Relaxed structures: Fm-3m Cu(100) on P63mc CdSe(10-10)

14 cells of Cu(100) on 3 of CdSe(10-10), with [012] along [1-21-3]; the film is strained by +3.8% and −1.1% in the plane and −1.6% along its normal. The learned potential PET-MAD placed the film on the substrate, for up to three pairs of terminations. DFT then relaxed up to 6 Å on each side of the interface, with the rest of the substrate held and the rest of the film rigid, and the same atoms of each slab alone.

The interface (Cd36Cu98Se36), relaxed in r2SCAN+rVV10:
170
Lattice="4.3285 7.0487 0 -8.6569 7.0487 0 0 0 46.08" pbc="T T F"
Se -2.165 4.154 6.721
Se 2.163 4.154 6.721
Se -2.165 11.203 6.721
Cd -6.49 6.535 7.558
Cd -2.161 6.535 7.558
Cd 2.167 6.535 7.558
Cd -4.328 3.524 8.069
Cd 0 3.524 8.069
Cd -4.328 10.572 8.069
Se 0.001 0.805 8.189
Se -4.327 7.853 8.189
Se 0.001 7.853 8.189
Se -4.329 4.354 10.623
Se -0.001 4.354 10.623
Se -4.329 11.402 10.623
Cd -4.328 7.003 10.709
Cd 0.001 7.003 10.709
Cd -4.328 14.052 10.709
Cd -2.164 3.523 11.901
Cd 2.164 3.523 11.901
Se -6.493 7.919 11.901
Se -2.164 7.919 11.901
Se 2.164 7.919 11.901
Cd -2.164 10.571 11.901
Se -2.164 4.394 14.4
Se 2.164 4.394 14.4
Cd -6.493 7.047 14.4
Cd -2.164 7.047 14.4
Cd 2.164 7.047 14.4
Se -2.164 11.443 14.4
Se 0 0.87 15.649
Cd 0 3.523 15.649
Se -4.329 7.919 15.649
Se 0 7.919 15.649
Cd -4.329 10.571 15.649
Cd 0 10.571 15.649
Se -4.329 4.394 18.148
Se 0 4.394 18.148
Cd -4.329 7.047 18.148
Cd 0 7.047 18.148
Cd 4.328 7.047 18.148
Se -4.329 11.443 18.148
Cd -2.164 3.523 19.398
Cd 2.164 3.523 19.398
Se -6.493 7.919 19.398
Se -2.164 7.919 19.398
Se 2.164 7.919 19.398
Cd -2.164 10.571 19.398
Se -2.164 4.394 21.897
Se 2.164 4.394 21.897
Cd -6.493 7.047 21.897
Cd -2.164 7.047 21.897
Cd 2.164 7.047 21.897
Se -2.164 11.443 21.897
Cd 0.001 10.413 22.971
Cd 0.001 3.513 23.107
Se -4.323 7.985 23.062
Se -0.004 0.858 23.162
Se 0.005 7.816 23.241
Cd -4.327 10.627 23.168
Se -4.308 4.505 25.345
Cd -4.17 7.14 25.537
Se -0.04 4.424 25.584
Cd -4.418 13.924 25.591
Se -4.469 11.304 25.707
Cd 0.052 7.067 25.854
Cd -2.309 3.913 26.903
Se -6.466 7.561 26.856
Se -2.156 8.246 26.879
Cd -2.023 11.135 26.919
Cd 1.923 3.362 27.002
Se 2.292 8.028 27.044
Cu -6.705 6.069 28.899
Cu -4.195 5.507 28.999
Cu 3.769 6.643 28.992
Cu 1.291 7.034 29.01
Cu -1.142 7.545 28.982
Cu -3.597 8.096 28.968
Cu -6.077 8.674 28.992
Cu 0.099 2.128 29.055
Cu -2.391 2.557 29.098
Cu 0.704 4.577 29.084
Cu -1.746 5.061 29.15
Cu -0.552 10.151 29.066
Cu -5.452 11.19 29.133
Cu -3.043 10.643 29.195
Cu -5.152 7.1 30.703
Cu -7.626 7.602 30.73
Cu 1.646 3.062 30.779
Cu -0.824 3.556 30.827
Cu -3.325 4.056 30.794
Cu 2.245 5.628 30.799
Cu -0.217 6.117 30.768
Cu -2.717 6.603 30.77
Cu 2.884 8.103 30.797
Cu 0.379 8.588 30.761
Cu -2.064 9.077 30.788
Cu -4.547 9.569 30.768
Cu -1.461 11.686 30.758
Cu -3.943 12.231 30.765
Cu 0.105 2.054 32.539
Cu -2.392 2.561 32.53
Cu 0.713 4.591 32.528
Cu -1.77 5.093 32.519
Cu -4.244 5.597 32.52
Cu -6.706 6.113 32.518
Cu 1.324 7.113 32.538
Cu -1.155 7.594 32.539
Cu -3.621 8.106 32.541
Cu -6.088 8.598 32.513
Cu -0.543 10.126 32.519
Cu -3.01 10.641 32.49
Cu -5.47 11.128 32.512
Cu 3.801 6.606 32.553
Cu 1.635 3.075 34.272
Cu -0.839 3.579 34.272
Cu -3.312 4.082 34.272
Cu 2.253 5.593 34.272
Cu -0.22 6.096 34.272
Cu -2.694 6.6 34.272
Cu -5.167 7.103 34.272
Cu -7.641 7.607 34.272
Cu 2.871 8.11 34.272
Cu 0.398 8.614 34.272
Cu -2.076 9.117 34.272
Cu -4.549 9.62 34.272
Cu -1.457 11.634 34.272
Cu -3.931 12.138 34.272
Cu 0.09 2.069 35.995
Cu -2.384 2.573 35.995
Cu 0.708 4.587 35.995
Cu -1.766 5.09 35.995
Cu -4.239 5.594 35.995
Cu -6.712 6.097 35.995
Cu 3.8 6.601 35.995
Cu 1.326 7.104 35.995
Cu -1.147 7.608 35.995
Cu -3.62 8.111 35.995
Cu -6.094 8.615 35.995
Cu -0.529 10.125 35.995
Cu -3.002 10.629 35.995
Cu -5.476 11.132 35.995
Cu 1.633 3.074 37.746
Cu -0.841 3.578 37.746
Cu -3.314 4.081 37.746
Cu 2.251 5.591 37.746
Cu -0.222 6.095 37.746
Cu -2.696 6.598 37.746
Cu -5.169 7.102 37.746
Cu -7.642 7.605 37.746
Cu 2.869 8.109 37.746
Cu 0.396 8.612 37.746
Cu -2.077 9.116 37.746
Cu -4.551 9.619 37.746
Cu -1.459 11.633 37.746
Cu -3.932 12.137 37.746
Cu 0.088 2.067 39.434
Cu -2.385 2.57 39.434
Cu 0.706 4.584 39.434
Cu -1.767 5.088 39.434
Cu -4.24 5.591 39.434
Cu -6.714 6.095 39.434
Cu 3.798 6.598 39.434
Cu 1.325 7.101 39.434
Cu -1.149 7.605 39.434
Cu -3.622 8.108 39.434
Cu -6.095 8.612 39.434
Cu -0.53 10.122 39.434
Cu -3.004 10.626 39.434
Cu -5.477 11.129 39.434

The strained slab of Fm-3m Cu(100) alone (Cu98), relaxed in r2SCAN+rVV10:
98
Lattice="4.3285 7.0487 0 -8.6569 7.0487 0 0 0 24" pbc="T T F"
Cu 0.087 2.071 6.797
Cu -2.386 2.575 6.797
Cu 0.705 4.588 6.797
Cu -1.768 5.092 6.797
Cu -4.242 5.596 6.797
Cu -6.715 6.099 6.797
Cu 3.797 6.602 6.797
Cu 1.324 7.106 6.797
Cu -1.15 7.609 6.797
Cu -3.623 8.113 6.797
Cu -6.097 8.616 6.797
Cu -0.531 10.127 6.797
Cu -3.005 10.63 6.797
Cu -5.478 11.134 6.797
Cu 1.633 3.078 8.494
Cu -0.841 3.582 8.494
Cu -3.314 4.085 8.494
Cu 2.251 5.596 8.494
Cu -0.222 6.099 8.494
Cu -2.696 6.603 8.494
Cu -5.169 7.106 8.494
Cu -7.643 7.609 8.494
Cu 2.869 8.113 8.494
Cu 0.396 8.616 8.494
Cu -2.078 9.12 8.494
Cu -4.551 9.623 8.494
Cu -1.459 11.637 8.494
Cu -3.933 12.141 8.494
Cu 0.087 2.071 10.252
Cu -2.387 2.575 10.252
Cu 0.705 4.589 10.252
Cu -1.768 5.092 10.252
Cu -4.242 5.596 10.252
Cu -6.715 6.099 10.252
Cu 3.797 6.603 10.252
Cu 1.324 7.106 10.252
Cu -1.15 7.61 10.252
Cu -3.623 8.113 10.252
Cu -6.097 8.617 10.252
Cu -0.531 10.127 10.252
Cu -3.005 10.631 10.252
Cu -5.478 11.134 10.252
Cu 1.633 3.078 11.998
Cu -0.84 3.582 11.998
Cu -3.314 4.085 11.998
Cu 2.251 5.596 11.998
Cu -0.222 6.099 11.998
Cu -2.696 6.603 11.998
Cu -5.169 7.106 11.998
Cu -7.642 7.61 11.998
Cu 2.87 8.113 11.998
Cu 0.396 8.617 11.998
Cu -2.077 9.12 11.998
Cu -4.551 9.624 11.998
Cu -1.459 11.637 11.998
Cu -3.932 12.141 11.998
Cu 0.088 2.072 13.72
Cu -2.385 2.576 13.72
Cu 0.706 4.59 13.72
Cu -1.767 5.093 13.72
Cu -4.24 5.597 13.72
Cu -6.714 6.1 13.72
Cu 3.798 6.604 13.72
Cu 1.325 7.107 13.72
Cu -1.149 7.611 13.72
Cu -3.622 8.114 13.72
Cu -6.096 8.618 13.72
Cu -0.53 10.128 13.72
Cu -3.004 10.632 13.72
Cu -5.477 11.135 13.72
Cu 1.631 3.077 15.472
Cu -0.842 3.581 15.472
Cu -3.316 4.084 15.472
Cu 2.25 5.595 15.472
Cu -0.224 6.098 15.472
Cu -2.697 6.601 15.472
Cu -5.171 7.105 15.472
Cu -7.644 7.608 15.472
Cu 2.868 8.112 15.472
Cu 0.395 8.615 15.472
Cu -2.079 9.119 15.472
Cu -4.552 9.622 15.472
Cu -1.46 11.636 15.472
Cu -3.934 12.14 15.472
Cu 0.087 2.07 17.16
Cu -2.387 2.573 17.16
Cu 0.705 4.587 17.16
Cu -1.768 5.091 17.16
Cu -4.242 5.594 17.16
Cu -6.715 6.098 17.16
Cu 3.797 6.601 17.16
Cu 1.323 7.105 17.16
Cu -1.15 7.608 17.16
Cu -3.623 8.111 17.16
Cu -6.097 8.615 17.16
Cu -0.532 10.125 17.16
Cu -3.005 10.629 17.16
Cu -5.479 11.132 17.16
